Relaxed point defects in Sc2GeTe4 (C2/m)

Each is one defect in a periodic cell, named by the atoms that it adds and removes. Nearby atoms may have rearranged, and its site needn't be the most stable one. Unless it was free, the lattice is the bulk crystal's, which may come from another functional.

One Te vacancy (Ge8Sc16Te31, charge +2), relaxed in r2SCAN:
55
Lattice="1.261 8.3251 -7.0892 1.261 -8.3251 -7.0892 -14.2017 0 0.0054" pbc="T T T"
Te -6.609 -0.002 -13.268
Sc -1.389 -0.001 -12.367
Te -3.208 -2.091 -11.563
Te -3.207 2.087 -11.562
Te -0.095 -4.185 -9.744
Te -7.347 -1.998 -9.723
Te -0.095 0.002 -9.731
Te -7.346 1.998 -9.724
Te -0.096 4.189 -9.744
Sc -9.106 -4.135 -8.92
Sc -1.904 -2.109 -8.945
Sc -1.905 2.108 -8.942
Sc -9.107 4.133 -8.919
Sc -9.023 0 -8.546
Te -3.924 -4.168 -7.968
Te -3.893 -0.003 -8.018
Te -3.922 4.165 -7.967
Te -11.006 -2.044 -7.907
Te -11.007 2.039 -7.907
Te -10.999 -6.254 -7.83
Te -10.998 6.251 -7.827
Ge -5.799 -6.238 -7.096
Ge 1.228 -4.175 -7.112
Ge -5.74 -2.023 -7.102
Ge 1.222 -0.002 -7.075
Ge -5.733 2.021 -7.102
Ge 1.224 4.177 -7.118
Ge -5.803 6.241 -7.095
Te -0.68 -6.243 -6.259
Te -7.738 -4.068 -6.277
Te -0.697 -2.088 -6.276
Te -0.697 2.085 -6.275
Te -7.737 4.064 -6.278
Te -0.679 6.242 -6.258
Te -7.721 -0.001 -6.061
Sc -9.502 -6.006 -5.358
Sc -2.643 -0.001 -5.379
Sc -9.504 6.003 -5.356
Sc -2.649 -4.157 -5.311
Sc -2.647 4.156 -5.311
Sc -9.768 -2.069 -5.208
Sc -9.77 2.065 -5.207
Te -11.566 -4.236 -4.474
Te -4.455 -2.066 -4.49
Te -4.454 2.061 -4.49
Te -11.565 4.229 -4.471
Te -11.605 -0.003 -4.408
Te -1.378 0.005 -2.666
Te -8.52 -2.099 -2.594
Te -8.521 2.098 -2.593
Sc -3.206 -2.096 -1.805
Sc -10.338 -0.002 -1.771
Sc -3.207 2.099 -1.807
Te -5.169 -0.001 -0.85
Ge -0.153 0.006 -0.249

One Te vacancy (Ge8Sc16Te31, charge -2, atomic moments summing to 1.1 μB), relaxed in r2SCAN:
55
Lattice="1.261 8.3251 -7.0892 1.261 -8.3251 -7.0892 -14.2017 0 0.0054" pbc="T T T"
Ge -6.645 -0.117 -13.408
Sc -1.38 -0.039 -12.376
Sc -8.408 2.061 -12.396
Te -10.215 -0.037 -11.583
Te -3.157 2.056 -11.563
Te -3.16 -2.104 -11.546
Te -0.06 -4.221 -9.734
Te -7.175 -2.095 -9.741
Te -0.06 -0.013 -9.741
Te -7.178 2.04 -9.744
Te -0.101 4.16 -9.729
Sc -9.018 -4.168 -8.922
Sc -1.908 -2.129 -8.946
Sc -9.016 -0.034 -8.904
Sc -1.935 2.067 -8.902
Sc -8.979 4.161 -8.916
Sc -1.969 6.219 -8.876
Te -10.971 2.05 -7.967
Te -10.97 6.21 -7.952
Te -10.936 -6.287 -7.938
Te -3.812 -4.165 -7.948
Te -10.951 -2.111 -7.935
Te -3.842 -0.032 -7.93
Te -3.826 4.121 -7.938
Ge 1.27 0.006 -7.155
Ge -6.128 -6.73 -7.063
Ge -12.92 -4.181 -7.103
Ge -5.744 -2.189 -7.119
Ge -5.764 2.16 -7.091
Ge -12.915 4.156 -7.127
Ge -12.914 8.303 -7.099
Te -7.742 -4.21 -6.286
Te -0.614 -2.109 -6.252
Te -7.746 -0.036 -6.274
Te -0.621 2.053 -6.255
Te -7.765 4.12 -6.265
Te -0.63 6.219 -6.26
Te -0.618 -6.262 -6.243
Sc -2.6 -4.189 -5.312
Sc -2.57 -0.023 -5.306
Sc -9.663 2.058 -5.337
Sc -2.627 4.171 -5.289
Sc -9.646 6.194 -5.328
Sc -9.665 -2.11 -5.244
Te -11.515 -4.212 -4.474
Te -4.409 -2.101 -4.493
Te -11.536 -0.028 -4.499
Te -4.409 2.051 -4.483
Te -11.512 4.123 -4.482
Te -8.452 -2.08 -2.611
Te -1.37 -0.035 -2.623
Te -8.451 2.054 -2.626
Sc -10.29 -0.033 -1.894
Sc -3.208 2.044 -1.775
Te -5.092 -0.02 -0.846

One Te vacancy (Ge8Sc16Te31, charge -1, atomic moments summing to 0.6 μB), relaxed in r2SCAN:
55
Lattice="1.261 8.3251 -7.0892 1.261 -8.3251 -7.0892 -14.2017 0 0.0054" pbc="T T T"
Ge -11.674 -0.007 -14.164
Sc -1.389 -0.028 -12.365
Te -3.167 -2.102 -11.559
Te -10.057 -0.008 -11.64
Te -3.18 2.039 -11.567
Te -0.063 -0.023 -9.755
Te -0.025 -4.191 -9.74
Te -7.171 -2.077 -9.746
Te -7.18 2.094 -9.729
Te -0.081 4.133 -9.743
Sc -1.922 -2.13 -8.95
Sc -1.902 -6.229 -8.87
Sc -9.022 -4.131 -8.873
Sc -9.006 -0.013 -8.901
Sc -1.943 2.056 -8.921
Sc -9.039 4.127 -8.808
Te -3.822 -4.174 -7.959
Te -10.984 2.04 -7.957
Te -3.832 4.12 -7.952
Te -10.947 -2.071 -7.901
Te -3.853 -0.041 -7.931
Te -11.018 6.201 -7.939
Te -10.919 -6.232 -7.85
Ge -6.041 -7.004 -7.213
Ge 1.212 0.005 -7.188
Ge 1.214 -4.126 -7.124
Ge -5.748 -2.181 -7.138
Ge -5.705 2.157 -7.084
Ge 1.256 4.179 -7.13
Ge -7.527 7.536 -6.897
Te -0.642 -2.096 -6.255
Te -0.648 2.051 -6.259
Te -0.64 6.231 -6.27
Te -0.611 -6.242 -6.229
Te -7.786 -4.15 -6.197
Te -7.742 -0.04 -6.244
Te -7.753 4.028 -6.197
Sc -9.601 6.123 -5.361
Sc -2.636 -4.201 -5.312
Sc -9.659 -2.029 -5.254
Sc -2.583 -0.013 -5.296
Sc -9.685 2.045 -5.321
Sc -2.633 4.172 -5.304
Sc -9.783 -5.991 -5.175
Te -4.42 -2.097 -4.489
Te -11.583 -0.023 -4.52
Te -4.411 2.06 -4.474
Te -11.498 4.132 -4.466
Te -11.582 -4.055 -4.378
Te -1.358 -0.027 -2.617
Te -8.494 2.07 -2.601
Te -8.441 -2.006 -2.294
Sc -10.459 0.06 -1.946
Sc -3.187 -2.143 -1.827
Te -5.025 0.002 -0.892

One Te vacancy (Ge8Sc16Te31, charge -3, atomic moments summing to 0.6 μB), relaxed in r2SCAN:
55
Lattice="1.261 8.3251 -7.0892 1.261 -8.3251 -7.0892 -14.2017 0 0.0054" pbc="T T T"
Ge -6.75 -0.042 -13.44
Sc -1.376 -0.044 -12.37
Sc -8.339 1.998 -12.408
Te -10.242 -0.027 -11.568
Te -3.153 2.051 -11.555
Te -3.153 -2.117 -11.542
Te -0.06 -4.23 -9.721
Te -7.179 -2.088 -9.737
Te -0.062 -0.021 -9.74
Te -7.176 2.041 -9.703
Te -0.109 4.16 -9.723
Sc -9.015 -4.173 -8.954
Sc -1.906 -2.131 -8.941
Sc -9.02 -0.036 -8.896
Sc -1.932 2.055 -8.909
Sc -8.969 4.16 -8.924
Te -10.977 2.047 -7.973
Te -10.987 6.203 -7.98
Te -10.925 -6.291 -7.943
Te -3.809 -4.162 -7.941
Te -10.954 -2.126 -7.949
Te -3.84 -0.033 -7.927
Te -3.817 4.112 -7.926
Ge -12.896 -4.205 -7.074
Ge -5.763 -2.174 -7.148
Ge -12.902 -0.003 -7.084
Ge -5.799 2.201 -7.105
Ge -12.898 4.161 -7.134
Ge -12.887 8.297 -7.092
Ge -6.272 -6.709 -7.004
Te -7.743 -4.203 -6.306
Te -7.758 -0.04 -6.275
Te -0.619 2.041 -6.254
Te -7.772 4.131 -6.269
Te -0.627 6.213 -6.258
Te -0.622 -6.267 -6.241
Te -0.614 -2.117 -6.248
Sc -9.609 6.299 -5.383
Sc -2.6 -4.193 -5.303
Sc -2.567 -0.029 -5.303
Sc -9.677 2.066 -5.331
Sc -2.611 4.157 -5.273
Sc -9.69 -2.117 -5.249
Te -11.499 -4.24 -4.476
Te -4.409 -2.102 -4.493
Te -11.538 -0.028 -4.498
Te -4.401 2.042 -4.478
Te -11.486 4.168 -4.515
Te -8.428 -2.13 -2.676
Te -8.436 2.076 -2.665
Te -1.371 -0.034 -2.623
Sc -3.241 -2.086 -1.782
Sc -10.206 -0.06 -1.839
Sc -3.223 2.033 -1.771
Te -5.091 -0.025 -0.836

One Sc vacancy (Ge8Sc15Te32, charge -3), relaxed in r2SCAN:
55
Lattice="1.261 8.3251 -7.0892 1.261 -8.3251 -7.0892 -14.2017 0 0.0054" pbc="T T T"
Ge -11.546 -0.001 -13.943
Te -6.522 -0.003 -13.311
Sc -1.349 -0.001 -12.41
Sc -8.496 -2.064 -12.315
Sc -8.492 2.055 -12.313
Te -3.197 -2.074 -11.549
Te -10.318 -0.005 -11.513
Te -3.197 2.069 -11.549
Te -7.226 -2.133 -9.753
Te -7.218 2.138 -9.754
Te -0.134 -4.153 -9.704
Te -0.15 -0.001 -9.707
Te -0.13 4.152 -9.702
Sc -9.005 -4.138 -8.898
Sc -1.974 -2.092 -8.891
Sc -1.974 2.09 -8.89
Sc -9.003 4.136 -8.902
Te -10.981 -6.245 -7.903
Te -3.896 -4.185 -7.924
Te -11.008 -2.111 -7.91
Te -3.905 -0.002 -7.942
Te -11.007 2.107 -7.91
Te -3.896 4.179 -7.923
Te -10.98 6.24 -7.906
Ge -6.017 -2.01 -7.248
Ge -12.824 0.001 -7.153
Ge -6.016 1.995 -7.24
Ge -5.84 -6.226 -7.106
Ge -12.826 -4.02 -7.096
Ge -12.824 4.02 -7.095
Ge -5.843 6.219 -7.106
Te -0.731 -6.273 -6.265
Te -0.694 -2.087 -6.263
Te -0.694 2.087 -6.263
Te -0.73 6.271 -6.262
Te -7.771 -4.142 -6.247
Te -7.77 4.142 -6.248
Te -7.734 -0.004 -6.122
Sc -2.607 -4.196 -5.284
Sc -9.692 -2.045 -5.303
Sc -2.647 -0.002 -5.258
Sc -9.69 2.042 -5.302
Sc -2.609 4.193 -5.284
Te -11.534 -4.136 -4.456
Te -4.436 -2.111 -4.481
Te -11.547 -0.004 -4.458
Te -4.436 2.102 -4.483
Te -11.536 4.126 -4.452
Te -1.414 -0.001 -2.664
Te -8.481 -2.057 -2.596
Te -8.482 2.062 -2.594
Sc -3.227 -2.073 -1.842
Sc -10.316 -0.001 -1.764
Sc -3.228 2.068 -1.843
Te -5.201 -0.003 -0.86

One Sc vacancy (Ge8Sc15Te32, charge -2, atomic moments summing to 0.6 μB), relaxed in r2SCAN:
55
Lattice="1.261 8.3251 -7.0892 1.261 -8.3251 -7.0892 -14.2017 0 0.0054" pbc="T T T"
Ge -11.555 -0.01 -13.92
Te -6.521 0.002 -13.331
Sc -8.49 -2.061 -12.37
Sc -1.352 0 -12.405
Sc -8.476 2.057 -12.355
Te -3.205 -2.076 -11.549
Te -10.291 -0.002 -11.496
Te -3.206 2.074 -11.55
Te -0.136 -4.161 -9.703
Te -7.226 -2.133 -9.736
Te -0.139 -0.003 -9.711
Te -7.235 2.117 -9.728
Te -0.138 4.157 -9.701
Sc -9.055 -4.147 -8.88
Sc -1.968 -2.086 -8.891
Sc -1.967 2.08 -8.894
Sc -9.043 4.14 -8.888
Te -10.995 -6.253 -7.921
Te -3.898 -4.174 -7.93
Te -11.003 -2.112 -7.926
Te -3.904 -0.001 -7.935
Te -11.004 2.102 -7.922
Te -3.894 4.172 -7.923
Te -10.999 6.248 -7.931
Ge -5.984 -1.995 -7.176
Ge -5.983 1.993 -7.191
Ge -5.823 -6.218 -7.109
Ge -12.82 -4.02 -7.099
Ge -12.863 0.009 -7.137
Ge -12.824 4.004 -7.102
Ge -5.821 6.211 -7.114
Te -0.732 -6.267 -6.267
Te -0.679 -2.087 -6.262
Te -0.681 2.079 -6.262
Te -0.73 6.275 -6.266
Te -7.78 -4.154 -6.239
Te -7.782 4.159 -6.24
Te -7.722 0.001 -6.099
Sc -2.608 -4.201 -5.284
Sc -9.693 -2.049 -5.313
Sc -2.645 -0.006 -5.251
Sc -9.698 2.05 -5.312
Sc -2.604 4.2 -5.281
Te -11.535 -4.143 -4.467
Te -4.438 -2.11 -4.481
Te -11.542 -0.003 -4.466
Te -4.433 2.105 -4.484
Te -11.538 4.139 -4.465
Te -1.402 -0.003 -2.662
Te -8.484 -2.071 -2.607
Te -8.483 2.077 -2.607
Sc -3.222 -2.064 -1.843
Sc -10.318 0.002 -1.78
Sc -3.223 2.059 -1.844
Te -5.21 -0.001 -0.857

One Ge vacancy (Ge7Sc16Te32, charge -2), relaxed in r2SCAN:
55
Lattice="1.261 8.3251 -7.0892 1.261 -8.3251 -7.0892 -14.2017 0 0.0054" pbc="T T T"
Te -6.514 -0.002 -13.341
Sc -8.504 -2.054 -12.358
Sc -1.321 -0.006 -12.4
Sc -8.507 2.048 -12.357
Te -3.189 -2.068 -11.568
Te -3.187 2.055 -11.568
Te -10.297 -0.004 -11.522
Te -0.134 -4.157 -9.718
Te -7.207 -2.105 -9.715
Te -0.129 -0.003 -9.712
Te -7.21 2.103 -9.716
Te -0.135 4.154 -9.717
Sc -9.072 -4.191 -8.868
Sc -1.963 -2.078 -8.899
Sc -9.039 -0.004 -8.943
Sc -1.962 2.07 -8.898
Sc -9.076 4.186 -8.869
Te -3.917 -4.166 -7.956
Te -3.917 4.154 -7.956
Te -10.964 -6.231 -7.923
Te -10.988 -2.083 -7.92
Te -3.909 -0.004 -7.941
Te -10.99 2.075 -7.919
Te -10.966 6.225 -7.922
Ge -5.842 -6.244 -7.094
Ge 1.254 -4.288 -7.094
Ge -5.841 -2.105 -7.091
Ge -12.939 -0.004 -7.086
Ge -5.84 2.1 -7.093
Ge 1.259 4.28 -7.092
Ge -5.843 6.243 -7.098
Te -0.716 -6.236 -6.267
Te -0.691 -2.084 -6.272
Te -0.695 2.077 -6.269
Te -0.72 6.226 -6.261
Te -7.767 -4.161 -6.233
Te -7.775 -0.003 -6.245
Te -7.766 4.157 -6.235
Sc -2.607 -4.194 -5.319
Sc -9.723 -2.077 -5.29
Sc -9.722 2.073 -5.29
Sc -2.61 4.183 -5.318
Sc -2.642 -0.005 -5.248
Te -11.55 -4.161 -4.468
Te -4.471 -2.109 -4.471
Te -11.554 -0.002 -4.472
Te -4.474 2.095 -4.472
Te -11.546 4.154 -4.466
Te -1.388 -0.001 -2.671
Te -8.5 -2.057 -2.618
Te -8.497 2.057 -2.619
Sc -3.175 -2.053 -1.829
Sc -10.367 -0.001 -1.779
Sc -3.178 2.048 -1.831
Te -5.167 -0.002 -0.846

One interstitial Te atom (Ge8Sc16Te33, charge -2), loosely relaxed in r2SCAN:
57
Lattice="1.261 8.3251 -7.0892 1.261 -8.3251 -7.0892 -14.2017 0 0.0054" pbc="T T T"
Ge 2.24 0.44 -13.483
Te -6.463 -0.023 -13.254
Sc -1.073 0.192 -12.256
Te -3.101 -1.957 -11.616
Te -3.083 2.081 -11.484
Te -10.019 -0.14 -11.444
Te 1.433 2.083 -11.385
Te -0.235 -4.208 -9.907
Te -7.253 2.083 -9.775
Te -7.183 -2.128 -9.66
Te -0.205 -0.149 -9.476
Te -0.199 4.317 -9.482
Sc -2.026 -2.234 -8.937
Sc -9.071 -4.143 -8.771
Sc -8.996 -0.038 -8.757
Sc -1.95 2.083 -8.806
Sc -8.986 4.205 -8.767
Te -3.917 -0.052 -8.052
Te -3.912 4.208 -8.043
Te -11.001 -6.245 -7.866
Te -3.971 -4.179 -7.93
Te -10.929 -2.04 -7.853
Te -10.924 6.201 -7.852
Te -10.96 2.077 -7.829
Ge -5.819 2.079 -7.415
Te -1.295 -6.244 -7.095
Ge -5.804 -2.156 -7.128
Ge -5.792 6.324 -7.119
Ge -5.801 -6.243 -7.04
Ge -12.875 -0.005 -6.986
Ge -12.888 4.216 -6.984
Ge 0.955 -4.602 -6.4
Te -0.668 -2.161 -6.269
Te -0.664 6.321 -6.276
Te -7.73 -4.143 -6.169
Te -7.687 0.076 -6.162
Te -0.666 2.081 -6.227
Te -7.688 4.086 -6.166
Sc -2.647 -0.111 -5.39
Sc -2.636 4.27 -5.388
Sc -9.673 -6.247 -5.318
Sc -9.597 -1.958 -5.268
Sc -9.594 6.114 -5.267
Sc -2.346 -4.34 -5.173
Sc -9.681 2.082 -5.201
Te -4.571 2.08 -4.91
Te -4.375 -2.207 -4.522
Te -11.278 -4.031 -4.357
Te -11.509 0.006 -4.374
Te -11.511 4.153 -4.374
Te -1.499 0.045 -2.825
Te -8.438 -2.026 -2.573
Te -8.506 2.087 -2.497
Sc -3.53 2.088 -2.477
Sc -3.288 -1.928 -1.855
Sc -10.328 -0.012 -1.682
Te -5.227 0.021 -0.834

One interstitial Sc atom (Ge8Sc17Te32, charge +3), relaxed in r2SCAN:
57
Lattice="1.261 8.3251 -7.0892 1.261 -8.3251 -7.0892 -14.2017 0 0.0054" pbc="T T T"
Te -6.564 0.003 -13.37
Sc -1.395 -0.036 -12.362
Sc -8.539 2.076 -12.382
Te -10.332 -0.005 -11.557
Te -3.24 -2.098 -11.539
Te -3.32 2.108 -11.539
Te -0.175 -4.162 -9.719
Te -7.274 -2.093 -9.739
Te -0.18 -0.003 -9.722
Te -7.192 2.109 -9.737
Te -0.172 4.164 -9.727
Sc -9.141 -4.163 -8.95
Sc -1.999 -6.238 -8.864
Sc -1.998 -2.087 -8.864
Sc -9.119 -0.035 -8.914
Sc -1.974 2.074 -8.895
Sc -9.118 4.161 -8.903
Te -11.045 2.084 -7.964
Te -3.989 4.16 -7.98
Te -11.044 6.24 -7.963
Te -11.033 -6.253 -7.933
Te -3.948 -4.163 -7.927
Te -11.033 -2.076 -7.936
Te -3.949 0.002 -7.907
Ge -5.865 -6.305 -7.275
Ge -5.865 -2.02 -7.276
Ge 1.241 4.161 -7.152
Ge 1.173 -4.164 -7.058
Ge 1.223 -0.002 -7.095
Ge -5.91 2.023 -6.909
Ge -5.91 6.298 -6.91
Te -7.827 -0.004 -6.28
Te -0.74 2.074 -6.257
Te -7.827 4.162 -6.264
Te -0.74 6.251 -6.258
Te -0.728 -6.242 -6.228
Te -7.788 -4.162 -6.205
Te -0.728 -2.084 -6.227
Sc -2.655 -4.165 -5.293
Sc -9.801 -2.08 -5.294
Sc -2.655 0.034 -5.273
Sc -9.777 2.087 -5.324
Sc -9.776 6.235 -5.324
Sc -2.633 4.161 -5.245
Te -11.607 -4.166 -4.463
Te -4.58 -2.114 -4.452
Te -11.594 0 -4.468
Te -11.602 4.161 -4.472
Te -4.501 2.093 -4.449
Sc -6.517 -4.164 -3.549
Te -8.453 -2.109 -2.649
Te -1.442 0.004 -2.632
Te -8.534 2.097 -2.65
Sc -3.236 -2.074 -1.806
Sc -10.379 0.034 -1.826
Te -5.212 -0.005 -0.818
Ge -0.038 -0.002 -0.005

One interstitial Sc atom (Ge8Sc17Te32, charge +2, atomic moments summing to 0.7 μB), relaxed in r2SCAN:
57
Lattice="1.261 8.3251 -7.0892 1.261 -8.3251 -7.0892 -14.2017 0 0.0054" pbc="T T T"
Te -6.563 0 -13.366
Sc -1.407 -0.001 -12.359
Sc -8.533 2.076 -12.384
Te -10.333 -0.006 -11.557
Te -3.238 -2.097 -11.537
Te -3.327 2.087 -11.531
Te -0.175 -4.162 -9.718
Te -7.275 -2.094 -9.741
Te -0.179 -0.002 -9.721
Te -7.182 2.086 -9.745
Te -0.173 4.164 -9.728
Sc -9.137 -4.163 -8.946
Sc -2.001 -2.085 -8.864
Sc -9.105 0 -8.919
Sc -1.982 2.075 -8.893
Sc -9.079 4.16 -8.924
Te -11.045 2.084 -7.958
Te -3.981 4.161 -7.968
Te -11.044 6.237 -7.958
Te -11.028 -6.257 -7.934
Te -3.956 -4.163 -7.928
Te -11.028 -2.071 -7.935
Te -3.951 -0.001 -7.913
Ge -5.866 -6.303 -7.277
Ge -5.866 -2.023 -7.279
Ge 1.186 -4.163 -7.056
Ge 1.221 -0.001 -7.095
Ge 1.234 4.16 -7.147
Ge -5.909 2.024 -6.908
Ge -5.908 6.298 -6.909
Te -7.825 -0.001 -6.276
Te -0.746 2.07 -6.256
Te -7.822 4.162 -6.265
Te -0.745 6.254 -6.257
Te -0.729 -6.239 -6.233
Te -7.794 -4.162 -6.219
Te -0.728 -2.086 -6.233
Sc -2.695 -4.163 -5.272
Sc -9.794 -2.079 -5.295
Sc -2.669 -0.002 -5.269
Sc -9.774 2.084 -5.324
Sc -9.774 6.237 -5.325
Sc -2.637 4.161 -5.246
Te -11.606 -4.165 -4.464
Te -11.595 0 -4.468
Te -11.601 4.16 -4.472
Te -4.591 -2.091 -4.443
Te -4.499 2.093 -4.448
Sc -6.519 -4.164 -3.549
Te -8.446 -2.087 -2.656
Te -8.535 2.095 -2.651
Te -1.441 0.004 -2.632
Sc -3.242 -2.075 -1.805
Sc -10.366 -0.001 -1.83
Sc -3.262 2.085 -1.774
Te -5.212 -0.002 -0.823
Ge -0.04 -0.002 -0.007

One interstitial Ge atom (Ge9Sc16Te32, charge +4), relaxed in r2SCAN:
57
Lattice="1.261 8.3251 -7.0892 1.261 -8.3251 -7.0892 -14.2017 0 0.0054" pbc="T T T"
Te -6.485 -0.042 -13.316
Sc -1.406 -0.076 -12.269
Sc -8.177 2.083 -12.35
Te -3.24 -2.139 -11.545
Te -10.29 -0.015 -11.494
Te -3.172 2.076 -11.527
Te -0.129 -4.17 -9.769
Te -7.268 -1.996 -9.714
Te -0.095 -0.024 -9.682
Te -7.172 2.083 -9.678
Te -0.095 4.188 -9.681
Sc -9.029 -4.084 -8.877
Sc -1.964 -2.089 -8.901
Sc -1.905 2.081 -8.918
Sc -9.032 0.084 -8.805
Sc -9.033 4.079 -8.812
Te -10.996 -6.242 -7.952
Te -3.919 0.007 -7.977
Te -3.916 4.155 -7.973
Te -3.864 -4.171 -7.867
Te -11.016 -2.021 -7.933
Te -11.017 2.081 -7.867
Te -11.019 6.178 -7.941
Ge 1.144 -3.766 -7.416
Ge 1.146 7.928 -7.418
Ge -5.804 -6.247 -7.081
Ge -5.778 -2.031 -7.096
Ge -5.778 2.082 -7.11
Ge -5.776 6.198 -7.097
Ge 1.238 0.077 -7.012
Ge 1.238 4.085 -7.01
Te -0.846 -6.245 -6.225
Te -7.751 -4.119 -6.232
Te -0.676 -2.06 -6.236
Te -7.758 0.009 -6.204
Te -0.692 2.081 -6.229
Te -7.756 4.151 -6.216
Te -0.673 6.222 -6.239
Ge -12.448 -6.249 -5.728
Sc -2.673 0.004 -5.354
Sc -2.672 4.155 -5.352
Sc -9.667 -2.027 -5.304
Sc -9.666 6.181 -5.311
Sc -2.669 -4.089 -5.181
Sc -9.719 2.079 -5.202
Te -4.504 -2.026 -4.457
Te -4.458 2.078 -4.477
Te -11.567 -4.147 -4.4
Te -11.555 -0.022 -4.417
Te -11.551 4.177 -4.422
Te -1.392 0.017 -2.681
Te -8.528 -2.16 -2.619
Te -8.527 2.081 -2.545
Sc -3.267 2.087 -1.874
Sc -3.223 -2.073 -1.816
Sc -10.29 -0.075 -1.783
Te -5.12 0.01 -0.776

One interstitial Ge atom (Ge9Sc16Te32, charge +2), relaxed in r2SCAN:
57
Lattice="1.261 8.3251 -7.0892 1.261 -8.3251 -7.0892 -14.2017 0 0.0054" pbc="T T T"
Te -6.565 -0.001 -13.368
Sc -1.381 -0.034 -12.371
Sc -8.544 2.07 -12.391
Te -3.248 -2.083 -11.552
Te -10.338 -0.014 -11.555
Te -3.274 2.097 -11.548
Te -0.168 -4.162 -9.704
Te -7.268 -2.082 -9.725
Te -0.169 -0.008 -9.722
Te -7.24 2.099 -9.734
Te -0.172 4.163 -9.71
Sc -9.129 -4.162 -8.959
Sc -1.997 -2.085 -8.882
Sc -9.129 -0.031 -8.905
Sc -1.97 2.067 -8.886
Sc -9.125 4.161 -8.907
Te -11.047 -6.233 -7.947
Te -3.944 -4.164 -7.917
Te -11.047 -2.094 -7.946
Te -3.945 -0.003 -7.907
Te -11.044 2.081 -7.947
Te -3.959 4.161 -7.939
Te -11.043 6.24 -7.948
Ge -5.871 -6.281 -7.206
Ge -5.871 -2.049 -7.213
Ge 1.195 -4.16 -7.079
Ge 1.22 -0.003 -7.09
Ge 1.235 4.164 -7.127
Ge -5.901 2.049 -6.978
Ge -5.902 6.268 -6.982
Te -7.826 -0.001 -6.279
Te -7.826 4.16 -6.268
Te -0.724 -6.244 -6.244
Te -7.808 -4.162 -6.245
Te -0.723 -2.08 -6.243
Te -0.723 2.091 -6.245
Te -0.721 6.235 -6.243
Sc -2.644 -4.165 -5.284
Sc -9.803 -2.074 -5.302
Sc -2.642 0.034 -5.283
Sc -9.774 2.083 -5.307
Sc -9.774 6.237 -5.308
Sc -2.646 4.163 -5.232
Te -11.602 -4.164 -4.476
Te -4.532 -2.104 -4.455
Te -11.597 0.007 -4.465
Te -4.508 2.079 -4.464
Te -11.603 4.16 -4.484
Ge -6.513 -4.158 -3.56
Te -8.499 -2.098 -2.642
Te -1.43 0.008 -2.634
Te -8.53 2.085 -2.634
Sc -3.228 -2.07 -1.794
Sc -10.391 0.034 -1.816
Sc -3.259 2.082 -1.792
Te -5.207 -0.002 -0.818
Ge -0.041 0.004 -0.004

One interstitial Ge atom (Ge9Sc16Te32, charge +3, atomic moments summing to 0.7 μB), relaxed in r2SCAN:
57
Lattice="1.261 8.3251 -7.0892 1.261 -8.3251 -7.0892 -14.2017 0 0.0054" pbc="T T T"
Te -6.473 -0.04 -13.321
Sc -1.463 -0.041 -12.291
Sc -8.19 2.084 -12.345
Te -3.238 -2.152 -11.534
Te -10.217 -0.03 -11.462
Te -3.255 2.082 -11.502
Te -0.133 -4.179 -9.744
Te -7.23 -2.026 -9.696
Te -0.102 -0.015 -9.709
Te -7.165 2.079 -9.661
Te -0.102 4.18 -9.709
Sc -9.013 -4.123 -8.883
Sc -1.957 -2.077 -8.903
Sc -1.913 2.082 -8.924
Sc -9.009 0.056 -8.81
Sc -9.008 4.103 -8.814
Te -10.916 -6.243 -7.958
Te -3.908 0.008 -7.962
Te -3.904 4.154 -7.956
Te -3.911 -4.144 -7.903
Te -11.01 -2.052 -7.91
Te -11.007 2.08 -7.884
Te -11.013 6.208 -7.924
Ge 1.16 -3.811 -7.384
Ge 1.161 7.971 -7.385
Ge -5.806 -6.247 -7.09
Ge -5.792 -2.046 -7.113
Ge -5.791 2.082 -7.099
Ge -5.789 6.212 -7.11
Ge 1.248 0.068 -7.034
Ge 1.248 4.095 -7.031
Te -1.008 -6.239 -6.263
Te -7.737 -4.121 -6.235
Te -0.673 -2.082 -6.236
Te -7.758 0.011 -6.194
Te -0.686 2.081 -6.244
Te -7.756 4.151 -6.2
Te -0.674 6.246 -6.239
Ge -12.511 -6.253 -5.741
Sc -9.665 -2.034 -5.274
Sc -2.654 -0.006 -5.344
Sc -2.652 4.165 -5.341
Sc -9.666 6.19 -5.284
Sc -2.727 -4.117 -5.205
Sc -9.723 2.079 -5.226
Te -4.444 2.077 -4.489
Te -11.493 -4.136 -4.369
Te -4.505 -2.011 -4.445
Te -11.554 -0.016 -4.427
Te -11.55 4.173 -4.427
Te -1.394 0.024 -2.657
Te -8.489 -2.135 -2.602
Te -8.481 2.082 -2.585
Sc -3.307 2.085 -1.867
Sc -3.216 -2.086 -1.819
Sc -10.274 -0.038 -1.794
Te -5.166 -0.018 -0.81

Te in place of one Sc atom (Ge8Sc15Te33, charge +1), relaxed in r2SCAN:
56
Lattice="1.261 8.3251 -7.0892 1.261 -8.3251 -7.0892 -14.2017 0 0.0054" pbc="T T T"
Te -6.524 0.002 -13.364
Sc -1.387 0.003 -12.352
Te -3.207 -2.087 -11.551
Te -10.304 0 -11.601
Te -3.207 2.088 -11.551
Te -0.133 -4.164 -9.713
Te -7.159 -2.127 -9.746
Te -0.122 0.005 -9.72
Te -7.162 2.139 -9.745
Te -0.132 4.172 -9.714
Sc -9.087 -4.208 -8.894
Sc -1.939 -2.079 -8.897
Te -8.892 0.006 -8.901
Sc -1.943 2.086 -8.895
Sc -9.096 4.215 -8.893
Te -11.018 -6.261 -7.984
Te -11.02 6.268 -7.982
Te -3.912 -4.154 -7.926
Te -11.002 -2.144 -7.915
Te -3.911 0.001 -7.929
Te -11.002 2.145 -7.913
Te -3.911 4.158 -7.924
Ge -5.832 -6.263 -7.074
Ge 1.237 -4.174 -7.072
Ge -12.927 0.001 -7.101
Ge 1.237 4.18 -7.067
Ge -5.835 6.26 -7.075
Ge -5.786 -2.102 -7.018
Ge -5.785 2.089 -7.016
Te -7.784 -4.179 -6.255
Te -0.672 -2.076 -6.252
Te -0.673 2.082 -6.251
Te -7.786 4.182 -6.257
Te -0.689 -6.234 -6.234
Te -7.735 0.003 -6.154
Te -0.685 6.238 -6.233
Sc -9.752 -6.246 -5.352
Sc -2.637 -4.15 -5.274
Sc -9.765 -2.128 -5.259
Sc -2.618 0.001 -5.31
Sc -9.761 2.131 -5.258
Sc -2.638 4.155 -5.274
Sc -9.751 6.245 -5.349
Te -11.582 -4.195 -4.465
Te -4.458 -2.056 -4.456
Te -11.555 0.002 -4.475
Te -4.458 2.056 -4.456
Te -11.582 4.193 -4.461
Te -8.46 -2.093 -2.643
Te -1.398 0.002 -2.616
Te -8.456 2.097 -2.642
Sc -3.212 -2.092 -1.782
Sc -10.3 0.003 -1.844
Sc -3.213 2.092 -1.782
Te -5.156 0.002 -0.829
Ge -0.036 0.002 -0.077
